Relaxed structures from a DFT study of MeOH adsorbed on bare θ-TaN(0001), ending in Ta

They can include metastable forms and reference structures, such as a clean host or a free molecule. Learned potentials proposed many of the starting structures, and made any amorphous part.

A slab (CH4N36OTa48), relaxed in r2SCAN+rVV10 with the first 36 atoms held:
90
Lattice="10.1499 0 0 -5.0749 8.79 0 0 0 26" pbc="T T F"
Ta 0 0 5
Ta 5.075 0 5
Ta 2.537 1.465 5
Ta 7.612 1.465 5
Ta 0 2.93 5
Ta 5.075 2.93 5
Ta -2.537 4.395 5
Ta 2.537 4.395 5
Ta 0 5.86 5
Ta 5.075 5.86 5
Ta -2.537 7.325 5
Ta 2.537 7.325 5
N 3.383 0 6.44
N 8.458 0 6.44
N 0.846 1.465 6.44
N 5.921 1.465 6.44
N -1.692 2.93 6.44
N 3.383 2.93 6.44
N 0.846 4.395 6.44
N 5.921 4.395 6.44
N -1.692 5.86 6.44
N 3.383 5.86 6.44
N -4.229 7.325 6.44
N 0.846 7.325 6.44
Ta 0 0 7.88
Ta 5.075 0 7.88
Ta 2.537 1.465 7.88
Ta 7.612 1.465 7.88
Ta 0 2.93 7.88
Ta 5.075 2.93 7.88
Ta -2.537 4.395 7.88
Ta 2.537 4.395 7.88
Ta 0 5.86 7.88
Ta 5.075 5.86 7.88
Ta -2.537 7.325 7.88
Ta 2.537 7.325 7.88
N 0.845 1.464 9.322
N 5.92 1.464 9.322
N -1.692 2.929 9.322
N 3.383 2.929 9.321
N 0.844 4.395 9.322
N 5.92 4.394 9.321
N -1.693 5.861 9.325
N 3.383 5.86 9.322
N -4.227 7.324 9.325
N 0.845 7.324 9.323
N -1.693 8.787 9.325
N 3.383 8.789 9.322
Ta 0.003 0 10.77
Ta 2.537 1.464 10.768
Ta 7.613 1.464 10.766
Ta 0 2.93 10.768
Ta 5.074 2.929 10.766
Ta -2.538 4.396 10.768
Ta 2.537 4.396 10.765
Ta -0.002 5.863 10.771
Ta 5.077 5.861 10.769
Ta -2.537 7.324 10.781
Ta 2.538 7.325 10.768
Ta -0.002 8.788 10.77
N 0.844 1.465 12.176
N 5.918 1.46 12.174
N 3.383 2.932 12.172
N 8.456 2.927 12.172
N 0.843 4.398 12.176
N 5.919 4.391 12.174
N -1.697 5.863 12.191
N 3.385 5.859 12.174
N -4.221 7.323 12.19
N 0.847 7.324 12.18
N -1.697 8.784 12.193
N 3.385 8.789 12.176
Ta 5.086 0.022 13.638
Ta 2.542 1.49 13.63
Ta 7.61 1.459 13.64
Ta -0.006 2.93 13.647
Ta 5.069 2.928 13.644
Ta 2.534 4.396 13.64
Ta 7.613 4.365 13.634
Ta 0.011 5.837 13.643
Ta 5.059 5.853 13.637
Ta 2.543 7.325 13.646
Ta 5.063 8.787 13.639
Ta -2.539 7.315 13.743
O -2.358 7.374 15.936
H -2.378 8.314 16.174
H -2.791 5.525 16.68
C -3.006 6.559 16.942
H 6.066 6.73 16.919
H -2.582 6.802 17.914

A slab (CH4N36OTa48), relaxed in r2SCAN+rVV10 with the first 36 atoms held:
90
Lattice="10.1499 0 0 -5.0749 8.79 0 0 0 26" pbc="T T F"
Ta 0 0 5
Ta 5.075 0 5
Ta 2.537 1.465 5
Ta 7.612 1.465 5
Ta 0 2.93 5
Ta 5.075 2.93 5
Ta -2.537 4.395 5
Ta 2.537 4.395 5
Ta 0 5.86 5
Ta 5.075 5.86 5
Ta -2.537 7.325 5
Ta 2.537 7.325 5
N 3.383 0 6.44
N 8.458 0 6.44
N 0.846 1.465 6.44
N 5.921 1.465 6.44
N -1.692 2.93 6.44
N 3.383 2.93 6.44
N 0.846 4.395 6.44
N 5.921 4.395 6.44
N -1.692 5.86 6.44
N 3.383 5.86 6.44
N -4.229 7.325 6.44
N 0.846 7.325 6.44
Ta 0 0 7.88
Ta 5.075 0 7.88
Ta 2.537 1.465 7.88
Ta 7.612 1.465 7.88
Ta 0 2.93 7.88
Ta 5.075 2.93 7.88
Ta -2.537 4.395 7.88
Ta 2.537 4.395 7.88
Ta 0 5.86 7.88
Ta 5.075 5.86 7.88
Ta -2.537 7.325 7.88
Ta 2.537 7.325 7.88
N 0.847 1.465 9.322
N 5.918 1.466 9.323
N -1.693 2.932 9.323
N 3.386 2.93 9.325
N 0.846 4.394 9.323
N 5.921 4.393 9.326
N -1.694 5.857 9.325
N 3.382 5.858 9.321
N -4.228 7.325 9.321
N 0.844 7.323 9.322
N -1.692 8.788 9.323
N 3.383 8.789 9.321
Ta 0.002 0.003 10.764
Ta 5.073 0 10.768
Ta 2.541 1.464 10.769
Ta 7.611 1.467 10.762
Ta 0.001 2.931 10.769
Ta 5.077 2.93 10.779
Ta 2.538 4.393 10.771
Ta 7.61 4.393 10.778
Ta -0.002 5.857 10.769
Ta 5.075 5.86 10.765
Ta -2.536 7.324 10.77
Ta 2.533 7.324 10.763
N 0.853 1.465 12.182
N 5.923 1.459 12.186
N 3.391 2.927 12.193
N 8.461 2.924 12.186
N 0.845 4.391 12.181
N 5.919 4.395 12.186
N -1.696 5.851 12.191
N 3.375 5.863 12.169
N -4.229 7.333 12.17
N 0.841 7.317 12.181
N -1.69 8.787 12.18
N 3.382 8.787 12.165
Ta 0.008 0.011 13.643
Ta 7.638 1.416 13.607
Ta 2.561 1.479 13.641
Ta 0.002 2.916 13.645
Ta -0.026 5.845 13.641
Ta 5.031 5.928 13.623
Ta 2.519 7.32 13.643
Ta 0.008 8.778 13.643
Ta 5.09 2.932 13.691
Ta 2.54 4.402 13.653
Ta 7.605 4.381 13.687
Ta -2.547 7.327 13.651
O 6.383 3.624 15.57
H 6.871 2.852 15.913
H 5.401 5.293 16.289
C 5.931 4.437 16.708
H 5.258 3.831 17.311
H 6.81 4.768 17.258

A slab (CH4N36OTa48), relaxed in r2SCAN+rVV10 with the first 36 atoms held:
90
Lattice="10.1499 0 0 -5.0749 8.79 0 0 0 26" pbc="T T F"
Ta 0 0 5
Ta 5.075 0 5
Ta 2.537 1.465 5
Ta 7.612 1.465 5
Ta 0 2.93 5
Ta 5.075 2.93 5
Ta -2.537 4.395 5
Ta 2.537 4.395 5
Ta 0 5.86 5
Ta 5.075 5.86 5
Ta -2.537 7.325 5
Ta 2.537 7.325 5
N 3.383 0 6.44
N 8.458 0 6.44
N 0.846 1.465 6.44
N 5.921 1.465 6.44
N -1.692 2.93 6.44
N 3.383 2.93 6.44
N 0.846 4.395 6.44
N 5.921 4.395 6.44
N -1.692 5.86 6.44
N 3.383 5.86 6.44
N -4.229 7.325 6.44
N 0.846 7.325 6.44
Ta 0 0 7.88
Ta 5.075 0 7.88
Ta 2.537 1.465 7.88
Ta 7.612 1.465 7.88
Ta 0 2.93 7.88
Ta 5.075 2.93 7.88
Ta -2.537 4.395 7.88
Ta 2.537 4.395 7.88
Ta 0 5.86 7.88
Ta 5.075 5.86 7.88
Ta -2.537 7.325 7.88
Ta 2.537 7.325 7.88
N 8.458 0 9.322
N 0.845 1.464 9.322
N 5.92 1.464 9.322
N -1.693 2.931 9.325
N 3.383 2.929 9.322
N 0.845 4.394 9.321
N 5.923 4.394 9.325
N -1.694 5.856 9.325
N 3.382 5.859 9.321
N -4.229 7.324 9.322
N 0.845 7.324 9.322
N -1.692 8.789 9.322
Ta 0 0 10.768
Ta 5.074 0 10.768
Ta 2.538 1.464 10.766
Ta 7.611 1.468 10.771
Ta 0 2.931 10.769
Ta 5.078 2.931 10.77
Ta 2.538 4.395 10.766
Ta 7.612 4.394 10.781
Ta -0.002 5.858 10.769
Ta 5.076 5.86 10.769
Ta -2.538 7.322 10.769
Ta 2.536 7.326 10.765
N 8.453 0.002 12.175
N 0.847 1.463 12.173
N 5.919 1.463 12.179
N -1.694 2.934 12.19
N 3.386 2.927 12.174
N 0.848 4.394 12.174
N 5.925 4.394 12.194
N -1.697 5.85 12.189
N 3.38 5.86 12.172
N -4.23 7.325 12.176
N 0.843 7.323 12.174
N -1.694 8.786 12.175
Ta 10.147 0.002 13.647
Ta 7.625 1.443 13.641
Ta 2.54 1.457 13.641
Ta 0.024 2.913 13.636
Ta 5.044 2.93 13.638
Ta 2.54 4.395 13.645
Ta 0.01 5.866 13.636
Ta 5.045 5.867 13.631
Ta -2.534 7.329 13.636
Ta 2.531 7.327 13.64
Ta -0.006 8.786 13.645
Ta -2.53 4.389 13.742
O 7.452 4.233 15.938
H 6.633 4.701 16.166
H -0.878 3.736 16.717
C -1.677 4.438 16.945
H -1.302 5.46 16.888
H -2.107 4.221 17.922

A slab (CH4N36OTa48), relaxed in r2SCAN+rVV10 with the first 36 atoms held:
90
Lattice="10.1499 0 0 -5.0749 8.79 0 0 0 26" pbc="T T F"
Ta 0 0 5
Ta 5.075 0 5
Ta 2.537 1.465 5
Ta 7.612 1.465 5
Ta 0 2.93 5
Ta 5.075 2.93 5
Ta -2.537 4.395 5
Ta 2.537 4.395 5
Ta 0 5.86 5
Ta 5.075 5.86 5
Ta -2.537 7.325 5
Ta 2.537 7.325 5
N 3.383 0 6.44
N 8.458 0 6.44
N 0.846 1.465 6.44
N 5.921 1.465 6.44
N -1.692 2.93 6.44
N 3.383 2.93 6.44
N 0.846 4.395 6.44
N 5.921 4.395 6.44
N -1.692 5.86 6.44
N 3.383 5.86 6.44
N -4.229 7.325 6.44
N 0.846 7.325 6.44
Ta 0 0 7.88
Ta 5.075 0 7.88
Ta 2.537 1.465 7.88
Ta 7.612 1.465 7.88
Ta 0 2.93 7.88
Ta 5.075 2.93 7.88
Ta -2.537 4.395 7.88
Ta 2.537 4.395 7.88
Ta 0 5.86 7.88
Ta 5.075 5.86 7.88
Ta -2.537 7.325 7.88
Ta 2.537 7.325 7.88
N 0.844 1.462 9.322
N 5.919 1.465 9.324
N 3.382 2.93 9.321
N 8.456 2.93 9.323
N 0.846 4.394 9.321
N 5.919 4.397 9.324
N -1.691 5.859 9.324
N 3.384 5.861 9.329
N 0.848 7.324 9.325
N 5.919 7.322 9.325
N -1.691 8.788 9.323
N 3.381 8.787 9.325
Ta 5.076 0 10.768
Ta 2.537 1.463 10.763
Ta 7.61 1.466 10.767
Ta -0.002 2.929 10.763
Ta 5.071 2.934 10.768
Ta -2.538 4.396 10.768
Ta 2.537 4.394 10.768
Ta 0.005 5.859 10.768
Ta 5.075 5.86 10.779
Ta -2.536 7.323 10.767
Ta 2.538 7.325 10.779
Ta 5.073 8.787 10.77
N 8.452 0.003 12.191
N 0.852 1.475 12.168
N 5.916 1.468 12.178
N 3.377 2.919 12.174
N 8.452 2.93 12.18
N 0.839 4.384 12.174
N 5.923 4.396 12.192
N -1.687 5.858 12.179
N 3.38 5.855 12.213
N -4.224 7.321 12.191
N 0.846 7.327 12.192
N -1.689 8.785 12.18
Ta 0.021 0.037 13.633
Ta 2.536 1.46 13.637
Ta 7.603 1.475 13.639
Ta -0.004 2.926 13.637
Ta 5.087 2.906 13.638
Ta 2.505 4.339 13.639
Ta 7.595 4.399 13.65
Ta -0.027 5.859 13.638
Ta -2.525 7.322 13.639
Ta 0.011 8.777 13.65
Ta 5.096 5.861 13.664
Ta 2.528 7.344 13.664
H 4.33 7.503 14.665
O 3.283 5.689 15.002
C 3.291 5.705 16.453
H 3.799 4.805 16.798
H 2.258 5.725 16.796
H 3.824 6.598 16.778

A slab (CH4N36OTa48), relaxed in rev-vdW-DF2 with the first 36 atoms held:
90
Lattice="10.1844 0 0 -5.0922 8.8199 0 0 0 26.0884" pbc="T T F"
Ta 0 0 5.017
Ta 5.092 0 5.017
Ta 2.546 1.47 5.017
Ta 7.638 1.47 5.017
Ta 0 2.94 5.017
Ta 5.092 2.94 5.017
Ta -2.546 4.41 5.017
Ta 2.546 4.41 5.017
Ta 0 5.88 5.017
Ta 5.092 5.88 5.017
Ta -2.546 7.35 5.017
Ta 2.546 7.35 5.017
N 3.394 0 6.462
N 8.487 0 6.462
N 0.849 1.47 6.462
N 5.941 1.47 6.462
N -1.698 2.94 6.462
N 3.395 2.94 6.462
N 0.849 4.41 6.462
N 5.941 4.41 6.462
N -1.698 5.88 6.462
N 3.394 5.88 6.462
N -4.243 7.35 6.462
N 0.849 7.35 6.462
Ta 0 0 7.907
Ta 5.092 0 7.907
Ta 2.546 1.47 7.907
Ta 7.638 1.47 7.907
Ta 0 2.94 7.907
Ta 5.092 2.94 7.907
Ta -2.546 4.41 7.907
Ta 2.546 4.41 7.907
Ta 0 5.88 7.907
Ta 5.092 5.88 7.907
Ta -2.546 7.35 7.907
Ta 2.546 7.35 7.907
N 0.848 1.469 9.354
N 5.94 1.469 9.354
N -1.697 2.939 9.354
N 3.394 2.94 9.354
N 0.847 4.41 9.354
N 5.941 4.41 9.353
N -1.699 5.881 9.356
N 3.394 5.88 9.354
N -4.241 7.349 9.356
N 0.848 7.349 9.354
N -1.699 8.818 9.357
N 3.395 8.819 9.354
Ta 0.003 -0.001 10.806
Ta 2.546 1.469 10.805
Ta 7.639 1.469 10.802
Ta 0 2.94 10.804
Ta 5.092 2.94 10.803
Ta -2.546 4.411 10.805
Ta 2.546 4.411 10.802
Ta -0.002 5.882 10.807
Ta 5.094 5.881 10.805
Ta -2.545 7.35 10.815
Ta 2.546 7.35 10.804
Ta -0.002 8.818 10.807
N 0.847 1.469 12.219
N 5.939 1.467 12.218
N 3.395 2.943 12.216
N 8.486 2.937 12.215
N 0.846 4.413 12.219
N 5.939 4.407 12.216
N -1.704 5.885 12.231
N 3.395 5.879 12.216
N -4.232 7.348 12.231
N 0.849 7.348 12.222
N -1.703 8.812 12.235
N 3.396 8.818 12.219
Ta 5.103 0.019 13.681
Ta 2.55 1.492 13.674
Ta 7.638 1.466 13.684
Ta -0.005 2.939 13.689
Ta 5.089 2.941 13.687
Ta 2.544 4.412 13.684
Ta 7.638 4.387 13.678
Ta 0.009 5.861 13.685
Ta 5.079 5.873 13.68
Ta 2.549 7.349 13.688
Ta 5.082 8.818 13.681
Ta -2.55 7.338 13.776
O -2.371 7.446 15.981
H -2.323 8.407 16.184
H -2.937 5.643 16.78
C -3.072 6.704 17.019
H 6.042 6.956 17.001
H -2.617 6.943 17.988

A slab (CH4N36OTa48), relaxed in vdW-DF2 with the first 36 atoms held:
90
Lattice="10.427 0 0 -5.2135 9.03 0 0 0 26.7098" pbc="T T F"
Ta 0 0 5.136
Ta 5.214 0 5.136
Ta 2.606 1.505 5.136
Ta 7.82 1.505 5.136
Ta 0 3.01 5.136
Ta 5.214 3.01 5.136
Ta -2.606 4.515 5.136
Ta 2.606 4.515 5.136
Ta 0 6.02 5.136
Ta 5.213 6.02 5.136
Ta -2.606 7.525 5.136
Ta 2.606 7.525 5.136
N 3.475 0 6.616
N 8.689 0 6.616
N 0.869 1.505 6.616
N 6.083 1.505 6.616
N -1.738 3.01 6.616
N 3.475 3.01 6.616
N 0.869 4.515 6.616
N 6.083 4.515 6.616
N -1.738 6.02 6.616
N 3.475 6.02 6.616
N -4.345 7.525 6.616
N 0.869 7.525 6.616
Ta 0 0 8.095
Ta 5.214 0 8.095
Ta 2.606 1.505 8.095
Ta 7.82 1.505 8.095
Ta 0 3.01 8.095
Ta 5.214 3.01 8.095
Ta -2.606 4.515 8.095
Ta 2.606 4.515 8.095
Ta 0 6.02 8.095
Ta 5.213 6.02 8.095
Ta -2.606 7.525 8.095
Ta 2.606 7.525 8.095
N 0.869 1.504 9.576
N 6.082 1.504 9.576
N -1.738 3.009 9.575
N 3.475 3.01 9.576
N 0.868 4.515 9.576
N 6.082 4.514 9.575
N -1.739 6.021 9.579
N 3.475 6.02 9.576
N -4.342 7.524 9.579
N 0.868 7.524 9.576
N -1.739 9.027 9.579
N 3.476 9.029 9.576
Ta 0.003 0 11.064
Ta 2.606 1.503 11.064
Ta 7.821 1.504 11.06
Ta 0 3.01 11.062
Ta 5.213 3.009 11.061
Ta -2.608 4.516 11.063
Ta 2.606 4.516 11.06
Ta -0.002 6.023 11.065
Ta 5.216 6.021 11.063
Ta -2.606 7.525 11.077
Ta 2.607 7.525 11.062
Ta -0.002 9.028 11.065
N 0.867 1.505 12.5
N 6.08 1.5 12.499
N 3.475 3.01 12.497
N 8.688 3.008 12.497
N 0.866 4.518 12.5
N 6.081 4.511 12.498
N -1.745 6.025 12.516
N 3.476 6.019 12.498
N -4.333 7.523 12.516
N 0.87 7.523 12.502
N -1.743 9.023 12.519
N 3.478 9.028 12.499
Ta 5.228 0.023 14.012
Ta 2.613 1.53 14.008
Ta 7.819 1.5 14.016
Ta -0.005 3.008 14.023
Ta 5.209 3.009 14.021
Ta 2.604 4.515 14.016
Ta 7.821 4.488 14.01
Ta 0.012 5.995 14.016
Ta 5.195 6.012 14.011
Ta 2.609 7.524 14.022
Ta 5.196 9.028 14.013
Ta -2.612 7.512 14.123
O -2.433 7.633 16.4
H -2.351 8.578 16.631
H -3.031 5.837 17.222
C -3.139 6.888 17.471
H 6.235 7.169 17.477
H -2.656 7.115 18.419

A slab (CH4N36OTa48), relaxed in RPBE with the first 36 atoms held:
90
Lattice="10.2676 0 0 -5.1338 8.892 0 0 0 26.3016" pbc="T T F"
Ta 0 0 5.058
Ta 5.134 0 5.058
Ta 2.566 1.482 5.058
Ta 7.7 1.482 5.058
Ta 0 2.964 5.058
Ta 5.134 2.964 5.058
Ta -2.566 4.446 5.058
Ta 2.566 4.446 5.058
Ta 0 5.928 5.058
Ta 5.134 5.928 5.058
Ta -2.566 7.41 5.058
Ta 2.566 7.41 5.058
N 3.422 0 6.515
N 8.556 0 6.515
N 0.856 1.482 6.515
N 5.99 1.482 6.515
N -1.712 2.964 6.515
N 3.422 2.964 6.515
N 0.856 4.446 6.515
N 5.99 4.446 6.515
N -1.712 5.928 6.515
N 3.422 5.928 6.515
N -4.278 7.41 6.515
N 0.856 7.41 6.515
Ta 0 0 7.971
Ta 5.134 0 7.971
Ta 2.566 1.482 7.971
Ta 7.7 1.482 7.971
Ta 0 2.964 7.971
Ta 5.134 2.964 7.971
Ta -2.566 4.446 7.971
Ta 2.566 4.446 7.971
Ta 0 5.928 7.971
Ta 5.134 5.928 7.971
Ta -2.566 7.41 7.971
Ta 2.566 7.41 7.971
N 0.855 1.481 9.43
N 5.988 1.481 9.43
N -1.711 2.963 9.43
N 3.422 2.963 9.429
N 0.854 4.446 9.43
N 5.989 4.445 9.429
N -1.713 5.929 9.433
N 3.422 5.928 9.43
N -4.275 7.409 9.433
N 0.854 7.409 9.43
N -1.713 8.889 9.433
N 3.422 8.891 9.43
Ta 0.003 0 10.894
Ta 2.566 1.481 10.893
Ta 7.701 1.481 10.89
Ta 0 2.964 10.892
Ta 5.133 2.963 10.891
Ta -2.568 4.447 10.893
Ta 2.566 4.447 10.89
Ta -0.002 5.931 10.896
Ta 5.136 5.929 10.894
Ta -2.566 7.41 10.907
Ta 2.567 7.41 10.892
Ta -0.002 8.89 10.894
N 0.853 1.482 12.315
N 5.988 1.479 12.313
N 3.422 2.966 12.312
N 8.555 2.962 12.312
N 0.852 4.449 12.315
N 5.987 4.443 12.314
N -1.718 5.932 12.332
N 3.423 5.927 12.313
N -4.269 7.408 12.332
N 0.856 7.408 12.318
N -1.716 8.885 12.335
N 3.424 8.891 12.315
Ta 5.147 0.021 13.789
Ta 2.573 1.506 13.783
Ta 7.7 1.477 13.793
Ta -0.005 2.963 13.799
Ta 5.13 2.962 13.797
Ta 2.563 4.447 13.793
Ta 7.7 4.422 13.788
Ta 0.011 5.908 13.795
Ta 5.118 5.92 13.79
Ta 2.57 7.41 13.797
Ta 5.119 8.891 13.79
Ta -2.572 7.399 13.898
O -2.379 7.531 16.174
H -2.252 8.489 16.331
H -3.179 5.846 17.042
C -3.147 6.918 17.257
H -4.168 7.323 17.278
H -2.628 7.103 18.207

A slab (CH4N36OTa48), relaxed in rev-vdW-DF2 with the first 36 atoms held:
90
Lattice="10.1844 0 0 -5.0922 8.8199 0 0 0 26.0884" pbc="T T F"
Ta 0 0 5.017
Ta 5.092 0 5.017
Ta 2.546 1.47 5.017
Ta 7.638 1.47 5.017
Ta 0 2.94 5.017
Ta 5.092 2.94 5.017
Ta -2.546 4.41 5.017
Ta 2.546 4.41 5.017
Ta 0 5.88 5.017
Ta 5.092 5.88 5.017
Ta -2.546 7.35 5.017
Ta 2.546 7.35 5.017
N 3.394 0 6.462
N 8.487 0 6.462
N 0.849 1.47 6.462
N 5.941 1.47 6.462
N -1.698 2.94 6.462
N 3.395 2.94 6.462
N 0.849 4.41 6.462
N 5.941 4.41 6.462
N -1.698 5.88 6.462
N 3.394 5.88 6.462
N -4.243 7.35 6.462
N 0.849 7.35 6.462
Ta 0 0 7.907
Ta 5.092 0 7.907
Ta 2.546 1.47 7.907
Ta 7.638 1.47 7.907
Ta 0 2.94 7.907
Ta 5.092 2.94 7.907
Ta -2.546 4.41 7.907
Ta 2.546 4.41 7.907
Ta 0 5.88 7.907
Ta 5.092 5.88 7.907
Ta -2.546 7.35 7.907
Ta 2.546 7.35 7.907
N 0.847 1.467 9.354
N 5.939 1.471 9.356
N 3.394 2.94 9.353
N 8.485 2.94 9.355
N 0.849 4.41 9.353
N 5.939 4.412 9.356
N -1.696 5.879 9.356
N 3.396 5.881 9.361
N 0.851 7.349 9.356
N 5.939 7.347 9.357
N -1.696 8.819 9.355
N 3.393 8.817 9.357
Ta 5.094 0 10.805
Ta 2.546 1.468 10.799
Ta 7.636 1.471 10.803
Ta -0.002 2.939 10.799
Ta 5.088 2.944 10.804
Ta -2.547 4.411 10.805
Ta 2.546 4.409 10.803
Ta 0.005 5.879 10.804
Ta 5.092 5.88 10.814
Ta -2.545 7.348 10.803
Ta 2.546 7.35 10.814
Ta 5.091 8.817 10.806
N 8.48 0.003 12.233
N 0.855 1.481 12.21
N 5.936 1.473 12.221
N 3.39 2.929 12.216
N 8.481 2.94 12.222
N 0.842 4.4 12.216
N 5.941 4.412 12.235
N -1.693 5.878 12.221
N -4.238 7.346 12.233
N 0.85 7.351 12.235
N -1.694 8.815 12.222
N 3.392 5.875 12.254
Ta 0.02 0.034 13.677
Ta 2.545 1.465 13.681
Ta 7.63 1.478 13.682
Ta -0.004 2.937 13.681
Ta 5.105 2.917 13.68
Ta 2.513 4.353 13.679
Ta 7.621 4.415 13.693
Ta -0.027 5.88 13.68
Ta 5.111 5.883 13.708
Ta -2.535 7.347 13.682
Ta 2.539 7.368 13.708
Ta 0.013 8.808 13.693
H 4.349 7.532 14.736
O 3.293 5.704 15.058
C 3.298 5.713 16.515
H 3.834 6.612 16.848
H 3.81 4.805 16.86
H 2.256 5.731 16.859

A slab (CH4N36OTa48), relaxed in vdW-DF2 with the first 36 atoms held:
90
Lattice="10.427 0 0 -5.2135 9.03 0 0 0 26.7098" pbc="T T F"
Ta 0 0 5.136
Ta 5.214 0 5.136
Ta 2.606 1.505 5.136
Ta 7.82 1.505 5.136
Ta 0 3.01 5.136
Ta 5.214 3.01 5.136
Ta -2.606 4.515 5.136
Ta 2.606 4.515 5.136
Ta 0 6.02 5.136
Ta 5.213 6.02 5.136
Ta -2.606 7.525 5.136
Ta 2.606 7.525 5.136
N 3.475 0 6.616
N 8.689 0 6.616
N 0.869 1.505 6.616
N 6.083 1.505 6.616
N -1.738 3.01 6.616
N 3.475 3.01 6.616
N 0.869 4.515 6.616
N 6.083 4.515 6.616
N -1.738 6.02 6.616
N 3.475 6.02 6.616
N -4.345 7.525 6.616
N 0.869 7.525 6.616
Ta 0 0 8.095
Ta 5.214 0 8.095
Ta 2.606 1.505 8.095
Ta 7.82 1.505 8.095
Ta 0 3.01 8.095
Ta 5.214 3.01 8.095
Ta -2.606 4.515 8.095
Ta 2.606 4.515 8.095
Ta 0 6.02 8.095
Ta 5.213 6.02 8.095
Ta -2.606 7.525 8.095
Ta 2.606 7.525 8.095
N 0.867 1.502 9.576
N 6.081 1.506 9.578
N 3.475 3.01 9.575
N 8.687 3.01 9.577
N 0.869 4.515 9.575
N 6.08 4.517 9.579
N -1.736 6.019 9.578
N 3.476 6.021 9.584
N 0.872 7.524 9.579
N 6.08 7.522 9.58
N -1.737 9.028 9.577
N 3.474 9.027 9.58
Ta 5.214 0.001 11.063
Ta 2.606 1.503 11.057
Ta 7.817 1.506 11.061
Ta -0.002 3.008 11.057
Ta 5.209 3.015 11.062
Ta -2.606 4.516 11.063
Ta 2.607 4.515 11.062
Ta 0.007 6.019 11.062
Ta 5.213 6.021 11.074
Ta -2.604 7.523 11.061
Ta 2.608 7.525 11.074
Ta 5.211 9.026 11.065
N 8.68 0.002 12.519
N 0.873 1.511 12.493
N 6.077 1.51 12.503
N 3.466 3 12.499
N 8.684 3.009 12.504
N 0.865 4.501 12.499
N 6.085 4.52 12.518
N -1.731 6.018 12.503
N 3.473 6.016 12.544
N -4.339 7.518 12.519
N 0.872 7.53 12.519
N -1.736 9.025 12.504
Ta 0.033 0.058 14.011
Ta 2.61 1.502 14.012
Ta 7.813 1.513 14.014
Ta -0.004 3.011 14.012
Ta 5.232 2.977 14.012
Ta 2.568 4.448 14.016
Ta 7.8 4.518 14.025
Ta -0.038 6.02 14.012
Ta 5.25 6.013 14.04
Ta -2.596 7.523 14.014
Ta 2.582 7.553 14.041
Ta 0.013 9.014 14.025
H 4.448 7.704 14.999
O 3.367 5.831 15.421
C 3.369 5.834 16.902
H 3.898 4.945 17.24
H 2.334 5.824 17.24
H 3.876 6.738 17.234

A slab (CH4N36OTa48), relaxed in RPBE with the first 36 atoms held:
90
Lattice="10.2676 0 0 -5.1338 8.892 0 0 0 26.3016" pbc="T T F"
Ta 0 0 5.058
Ta 5.134 0 5.058
Ta 2.566 1.482 5.058
Ta 7.7 1.482 5.058
Ta 0 2.964 5.058
Ta 5.134 2.964 5.058
Ta -2.566 4.446 5.058
Ta 2.566 4.446 5.058
Ta 0 5.928 5.058
Ta 5.134 5.928 5.058
Ta -2.566 7.41 5.058
Ta 2.566 7.41 5.058
N 3.422 0 6.515
N 8.556 0 6.515
N 0.856 1.482 6.515
N 5.99 1.482 6.515
N -1.712 2.964 6.515
N 3.422 2.964 6.515
N 0.856 4.446 6.515
N 5.99 4.446 6.515
N -1.712 5.928 6.515
N 3.422 5.928 6.515
N -4.278 7.41 6.515
N 0.856 7.41 6.515
Ta 0 0 7.971
Ta 5.134 0 7.971
Ta 2.566 1.482 7.971
Ta 7.7 1.482 7.971
Ta 0 2.964 7.971
Ta 5.134 2.964 7.971
Ta -2.566 4.446 7.971
Ta 2.566 4.446 7.971
Ta 0 5.928 7.971
Ta 5.134 5.928 7.971
Ta -2.566 7.41 7.971
Ta 2.566 7.41 7.971
N 0.854 1.479 9.43
N 5.988 1.482 9.432
N 3.421 2.964 9.429
N 8.554 2.964 9.431
N 0.856 4.445 9.43
N 5.987 4.448 9.432
N -1.71 5.927 9.432
N 3.423 5.929 9.438
N 0.858 7.409 9.432
N 5.988 7.407 9.433
N -1.711 8.89 9.431
N 3.421 8.889 9.433
Ta 5.135 0 10.893
Ta 2.566 1.48 10.887
Ta 7.698 1.483 10.89
Ta -0.002 2.962 10.887
Ta 5.13 2.968 10.892
Ta -2.567 4.447 10.893
Ta 2.567 4.445 10.894
Ta 0.006 5.926 10.892
Ta 5.133 5.928 10.904
Ta -2.565 7.408 10.89
Ta 2.567 7.41 10.904
Ta 5.132 8.889 10.894
N 8.549 0.002 12.33
N 0.861 1.491 12.308
N 5.985 1.486 12.317
N 3.416 2.953 12.315
N 8.55 2.964 12.319
N 0.85 4.435 12.315
N 5.991 4.448 12.333
N -1.706 5.926 12.317
N -4.272 7.405 12.33
N 0.856 7.412 12.333
N -1.709 8.887 12.319
N 3.42 5.923 12.356
Ta 0.019 0.033 13.786
Ta 2.565 1.477 13.789
Ta 7.692 1.491 13.791
Ta 5.149 2.938 13.789
Ta -0.003 2.96 13.789
Ta 2.534 4.388 13.799
Ta 7.684 4.45 13.802
Ta -0.03 5.928 13.789
Ta 5.158 5.93 13.821
Ta -2.554 7.407 13.791
Ta 2.557 7.433 13.821
Ta 0.012 8.879 13.802
H 4.38 7.588 14.84
O 3.31 5.734 15.215
C 3.309 5.73 16.68
H 3.835 4.831 17.023
H 2.267 5.725 17.024
H 3.825 6.634 17.028
